Relaxed structures: I-4 Cu2ZnSnSe4(100) on P4/nmm Bi2OS2(001)

1 cell of Cu2ZnSnSe4(100) on 4 of Bi2OS2(001), with [010] along [110]; the film is strained by −1.4% and −1.6% in the plane and +2.0% along its normal. The learned potential PET-MAD placed the film on the substrate, for up to three pairs of terminations. DFT then relaxed up to 6 Å on each side of the interface, with the rest of the substrate held and the rest of the film rigid, and the same atoms of each slab alone.

The interface (32 Bi, 16 Cu, 16 O, 32 S, 32 Se, 8 Sn and 8 Zn atoms), relaxed in r2SCAN+rVV10:
144
Lattice="3.9508 3.9508 0 -7.9017 7.9017 0 0 0 64" pbc="T T F"
S 0.004 1.98 6.843
S -3.947 5.93 6.843
S 0.004 5.93 6.843
S -3.947 9.881 6.843
Bi -1.984 3.952 7.186
Bi 1.967 3.952 7.186
Bi -5.934 7.903 7.186
Bi -1.984 7.903 7.186
S -1.975 3.952 9.672
S 1.976 3.952 9.672
S -5.926 7.903 9.672
S -1.975 7.903 9.672
Bi 0 1.975 11.006
Bi -3.951 5.926 11.006
Bi 0 5.926 11.006
Bi -3.951 9.877 11.006
O 0 0 12.261
O -1.975 1.975 12.261
O 1.975 1.975 12.261
O -3.951 3.951 12.261
O 0 3.951 12.261
O -5.926 5.926 12.261
O -1.975 5.926 12.261
O -3.951 7.902 12.261
Bi -1.975 3.951 13.516
Bi 1.975 3.951 13.516
Bi -5.926 7.902 13.516
Bi -1.975 7.902 13.516
S 0 1.975 14.868
S -3.951 5.926 14.868
S 0 5.926 14.868
S -3.951 9.877 14.868
Bi 0 1.975 17.371
Bi -3.951 5.926 17.371
Bi 0 5.926 17.371
Bi -3.951 9.877 17.371
S -1.975 3.951 17.733
S 1.975 3.951 17.733
S -5.926 7.902 17.733
S -1.975 7.902 17.733
S 0 1.975 20.71
S -3.951 5.926 20.71
S 0 5.926 20.71
S -3.951 9.877 20.71
Bi -1.975 3.951 21.071
Bi 1.975 3.951 21.071
Bi -5.926 7.902 21.071
Bi -1.975 7.902 21.071
S -1.975 3.951 23.575
S 1.975 3.951 23.575
S -5.926 7.902 23.575
S -1.975 7.902 23.575
Bi 0 1.975 24.927
Bi -3.951 5.926 24.927
Bi 0 5.926 24.927
Bi -3.951 9.877 24.927
O 0 0 26.181
O -1.975 1.975 26.181
O 1.975 1.975 26.181
O -3.951 3.951 26.181
O 0 3.951 26.181
O -5.926 5.926 26.181
O -1.975 5.926 26.181
O -3.951 7.902 26.181
Bi -1.975 3.951 27.436
Bi 1.975 3.951 27.436
Bi -5.926 7.902 27.436
Bi -1.975 7.902 27.436
S 0.055 1.914 28.704
S -0.011 5.966 28.691
S -3.986 6.009 28.822
S -3.908 9.811 28.98
S -1.884 3.932 30.926
S 1.966 3.94 31.141
Bi 0.052 2.056 31.205
Bi 0.142 5.962 31.192
Bi -3.788 5.974 31.313
Bi -3.799 9.944 31.471
S -1.764 8.162 31.757
S -5.608 8.069 32.455
Se 2.214 5.567 33.836
Se -1.786 5.74 33.93
Cu -5.479 7.941 34.652
Sn -1.645 3.629 35.269
Cu 2.332 4.165 35.668
Zn -1.559 7.244 35.683
Se -3.783 7.747 36.423
Se -7.356 7.774 36.391
Se 0.395 3.769 36.85
Se -3.619 3.841 36.943
Cu -3.63 5.971 38.041
Zn 0.374 1.695 38.058
Sn -3.594 9.746 38.056
Cu 0.344 5.751 38.173
Se -1.669 5.863 39.446
Se -1.625 1.66 39.495
Se -5.46 5.779 39.572
Se -5.654 9.71 39.615
Sn -1.623 3.779 40.966
Cu 2.337 3.771 40.976
Cu -5.574 7.73 40.967
Zn -1.63 7.737 40.976
Se -7.547 7.819 42.33
Se -3.632 7.608 42.372
Se -3.679 3.784 42.512
Se 0.467 3.803 42.469
Zn 0.345 1.81 43.873
Cu -3.589 5.746 43.873
Cu 0.353 5.755 43.863
Sn -3.598 9.705 43.863
Se -1.621 5.844 45.226
Se -1.656 1.682 45.268
Se -5.46 5.779 45.365
Se -5.654 9.71 45.408
Sn -1.623 3.779 46.759
Cu 2.337 3.771 46.77
Cu -5.574 7.73 46.76
Zn -1.63 7.737 46.77
Se -7.547 7.819 48.123
Se -3.632 7.608 48.165
Se -3.679 3.784 48.305
Se 0.467 3.803 48.262
Zn 0.345 1.81 49.666
Cu -3.589 5.746 49.666
Cu 0.353 5.755 49.657
Sn -3.598 9.705 49.656
Se -1.621 5.844 51.02
Se -1.656 1.682 51.062
Se -5.46 5.779 51.159
Se -5.654 9.71 51.202
Sn -1.654 3.774 52.533
Cu 2.265 3.787 52.589
Cu -5.615 7.732 52.569
Zn -1.634 7.735 52.587
Se -7.585 7.673 53.936
Se -3.647 7.741 53.947
Se 0.393 3.584 54.084
Se -3.667 4.03 54.144
Cu 0.326 5.776 54.458
Zn 0.985 1.508 55.344
Cu -4.228 6.057 55.414
Sn -3.493 9.665 55.724
Se -5.577 9.914 57.124
Se -5.486 5.494 57.197

The strained slab of I-4 Cu2ZnSnSe4(100) alone (16 Cu, 32 Se, 8 Sn and 8 Zn atoms), relaxed in r2SCAN+rVV10:
64
Lattice="3.9508 3.9508 0 -7.9017 7.9017 0 0 0 38.4" pbc="T T F"
Se -1.332 1.692 7.33
Se -1.801 5.758 7.412
Sn -1.571 3.663 8.79
Cu 2.008 4.415 9.12
Zn -1.31 7.095 9.204
Cu -5.592 7.724 10.046
Se -3.4 7.689 10.434
Se -3.848 11.74 10.355
Se -3.511 3.819 10.588
Se 0.337 3.818 10.579
Zn 0.356 1.797 11.932
Cu -3.596 5.823 11.937
Cu 0.361 5.795 11.938
Sn -3.579 9.743 11.983
Se -1.613 5.837 13.314
Se -1.646 1.675 13.356
Se -5.447 5.767 13.452
Se -5.641 9.699 13.495
Sn -1.61 3.767 14.846
Cu -5.561 7.718 14.847
Cu 2.35 3.759 14.856
Zn -1.617 7.725 14.856
Se -7.535 7.807 16.21
Se 0.479 3.792 16.349
Se -3.619 7.597 16.252
Se -3.666 3.772 16.392
Cu 0.365 5.743 17.743
Sn -3.586 9.693 17.743
Zn 0.358 1.799 17.753
Cu -3.576 5.735 17.753
Se -1.644 1.67 19.148
Se -1.608 5.832 19.106
Se -5.447 5.767 19.245
Se -5.641 9.699 19.288
Sn -1.61 3.767 20.639
Cu 2.35 3.759 20.649
Cu -5.561 7.718 20.64
Zn -1.617 7.725 20.65
Se -3.619 7.597 22.045
Se -7.535 7.807 22.003
Se 0.479 3.792 22.142
Se -3.666 3.772 22.185
Zn 0.358 1.799 23.546
Cu -3.576 5.735 23.546
Cu 0.365 5.743 23.537
Sn -3.586 9.693 23.536
Se -1.644 1.67 24.942
Se -1.608 5.832 24.9
Se -5.447 5.767 25.039
Se -5.641 9.699 25.082
Sn -1.642 3.762 26.413
Cu -5.603 7.72 26.449
Cu 2.278 3.775 26.469
Zn -1.621 7.723 26.467
Se -7.573 7.662 27.816
Se -3.634 7.729 27.827
Se 0.406 3.572 27.964
Se -3.654 4.018 28.023
Cu 0.338 5.764 28.338
Zn 0.997 1.496 29.224
Cu -4.216 6.045 29.294
Sn -3.481 9.654 29.604
Se -5.564 9.902 31.004
Se -5.473 5.482 31.077

The interface (32 Bi, 16 Cu, 16 O, 32 S, 32 Se, 8 Sn and 8 Zn atoms), relaxed in r2SCAN+rVV10:
144
Lattice="3.9508 3.9508 0 -7.9017 7.9017 0 0 0 64" pbc="T T F"
S 0.004 1.98 7.115
S -3.947 5.93 7.115
S 0.004 5.93 7.115
S -3.947 9.881 7.115
Bi -1.984 3.952 7.458
Bi 1.967 3.952 7.458
Bi -5.934 7.903 7.458
Bi -1.984 7.903 7.458
S -1.975 3.952 9.944
S 1.976 3.952 9.944
S -5.926 7.903 9.944
S -1.975 7.903 9.944
Bi 0 1.975 11.278
Bi -3.951 5.926 11.278
Bi 0 5.926 11.278
Bi -3.951 9.877 11.278
O 0 0 12.533
O -1.975 1.975 12.533
O 1.975 1.975 12.533
O -3.951 3.951 12.533
O 0 3.951 12.533
O -5.926 5.926 12.533
O -1.975 5.926 12.533
O -3.951 7.902 12.533
Bi -1.975 3.951 13.788
Bi 1.975 3.951 13.788
Bi -5.926 7.902 13.788
Bi -1.975 7.902 13.788
S 0 1.975 15.139
S -3.951 5.926 15.139
S 0 5.926 15.139
S -3.951 9.877 15.139
Bi 0 1.975 17.643
Bi -3.951 5.926 17.643
Bi 0 5.926 17.643
Bi -3.951 9.877 17.643
S -1.975 3.951 18.005
S 1.975 3.951 18.005
S -5.926 7.902 18.005
S -1.975 7.902 18.005
S 0 1.975 20.982
S -3.951 5.926 20.982
S 0 5.926 20.982
S -3.951 9.877 20.982
Bi -1.975 3.951 21.343
Bi 1.975 3.951 21.343
Bi -5.926 7.902 21.343
Bi -1.975 7.902 21.343
S -1.975 3.951 23.847
S 1.975 3.951 23.847
S -5.926 7.902 23.847
S -1.975 7.902 23.847
Bi 0 1.975 25.198
Bi -3.951 5.926 25.198
Bi 0 5.926 25.198
Bi -3.951 9.877 25.198
O 0 0 26.453
O -1.975 1.975 26.453
O 1.975 1.975 26.453
O -3.951 3.951 26.453
O 0 3.951 26.453
O -5.926 5.926 26.453
O -1.975 5.926 26.453
O -3.951 7.902 26.453
Bi -1.975 3.951 27.708
Bi 1.975 3.951 27.708
Bi -5.926 7.902 27.708
Bi -1.975 7.902 27.708
S -0.025 5.948 28.879
S 0.008 1.92 29.078
S -4.015 6 29.089
S -3.962 9.866 29.163
Bi -0.027 5.969 31.369
S -2.045 4.084 31.501
Bi -0.07 2.046 31.569
S 1.843 3.939 31.583
Bi -3.951 5.946 31.572
Bi -3.982 9.908 31.658
S -2.009 8.019 31.89
S -5.983 8.105 32.49
Se -0.637 5.76 34.403
Se 1.845 5.831 34.467
Cu -6.113 8.636 34.668
Sn 2.257 3.293 35.406
Zn -1.356 3.814 35.814
Cu -1.469 7.336 35.839
Se -7.341 7.983 36.639
Se -3.562 8.03 36.573
Se -3.471 4.012 36.966
Se 0.518 3.868 37.273
Zn -3.362 9.96 38.131
Cu 0.52 6.006 38.346
Sn -3.488 6.143 38.331
Cu 0.53 1.762 38.362
Se -1.451 2.085 39.677
Se -5.352 9.784 39.662
Se -5.538 5.975 39.831
Se -1.392 5.994 39.788
Zn -1.514 4.001 41.192
Sn 2.445 3.994 41.182
Cu -5.448 7.937 41.192
Cu -1.507 7.945 41.182
Se -3.48 8.034 42.545
Se -3.515 3.873 42.587
Se 0.389 3.999 42.727
Se -7.319 7.969 42.685
Cu 0.469 2.019 44.079
Sn -3.482 5.969 44.078
Cu 0.478 5.961 44.089
Zn -3.489 9.927 44.089
Se -1.505 2.108 45.442
Se -5.491 9.799 45.484
Se -5.538 5.975 45.624
Se -1.392 5.994 45.581
Zn -1.514 4.001 46.986
Sn 2.445 3.994 46.975
Cu -5.448 7.937 46.985
Cu -1.507 7.945 46.976
Se -3.48 8.034 48.339
Se -3.515 3.873 48.381
Se 0.389 3.999 48.521
Se -7.319 7.969 48.478
Cu 0.469 2.019 49.873
Sn -3.482 5.969 49.872
Cu 0.478 5.961 49.882
Zn -3.489 9.927 49.882
Se -1.505 2.108 51.236
Se -5.491 9.799 51.278
Se -5.538 5.975 51.418
Se -1.392 5.994 51.375
Cu -1.444 7.954 52.732
Zn -1.571 3.971 52.81
Sn 2.415 3.994 52.761
Cu -5.497 7.934 52.815
Se -3.425 8.044 54.012
Se -3.529 4.125 54.227
Se -7.394 7.93 54.28
Se 0.377 3.863 54.399
Cu -0.171 6.018 55.051
Cu 1.27 1.917 55.466
Zn -3.344 9.837 55.64
Sn -2.813 6.211 55.752
Se -5.247 6.696 57.012
Se -5.222 9.126 57.155

The strained slab of I-4 Cu2ZnSnSe4(100) alone (16 Cu, 32 Se, 8 Sn and 8 Zn atoms), relaxed in r2SCAN+rVV10:
64
Lattice="3.9508 3.9508 0 -7.9017 7.9017 0 0 0 38.4" pbc="T T F"
Se -0.848 5.783 7.613
Se 1.607 5.809 7.72
Sn 2.062 3.367 9.007
Zn -1.572 3.878 9.101
Cu -1.543 7.196 9.272
Cu -5.649 8.633 9.693
Se -3.486 8.095 10.309
Se -3.613 3.992 10.469
Se -7.707 8.069 10.522
Se 0.213 3.966 10.736
Cu 0.322 6.037 11.912
Zn -3.576 10.048 11.901
Sn -3.636 6.062 11.963
Cu 0.318 2.008 12.056
Se -1.694 2.15 13.334
Se -5.581 9.837 13.344
Se -1.545 6.046 13.448
Se -5.691 6.027 13.491
Sn 2.291 4.046 14.842
Cu -1.66 7.997 14.842
Zn -1.667 4.053 14.852
Cu -5.601 7.989 14.852
Se -3.669 3.924 16.247
Se -3.633 8.086 16.205
Se -7.472 8.021 16.345
Se 0.236 4.051 16.387
Cu 0.316 2.071 17.739
Sn -3.635 6.021 17.738
Cu 0.325 6.013 17.749
Zn -3.642 9.979 17.749
Se -1.658 2.16 19.102
Se -5.644 9.851 19.144
Se -1.545 6.046 19.241
Se -5.691 6.027 19.284
Sn 2.291 4.046 20.635
Zn -1.667 4.053 20.645
Cu -5.601 7.989 20.645
Cu -1.66 7.997 20.636
Se -3.669 3.924 22.041
Se -3.633 8.086 21.999
Se -7.472 8.021 22.138
Se 0.236 4.051 22.181
Cu 0.316 2.071 23.532
Sn -3.635 6.021 23.532
Cu 0.325 6.013 23.542
Zn -3.642 9.979 23.542
Se -1.658 2.16 24.895
Se -5.644 9.851 24.937
Se -1.545 6.046 25.035
Se -5.691 6.027 25.078
Sn 2.262 4.046 26.421
Cu -1.597 8.006 26.392
Zn -1.724 4.023 26.47
Cu -5.65 7.986 26.475
Se -3.579 8.096 27.672
Se -3.682 4.177 27.887
Se -7.547 7.982 27.94
Se 0.223 3.915 28.059
Cu -0.324 6.07 28.712
Cu 1.117 1.969 29.126
Zn -3.497 9.889 29.3
Sn -2.966 6.263 29.412
Se -5.4 6.748 30.672
Se -5.375 9.178 30.815
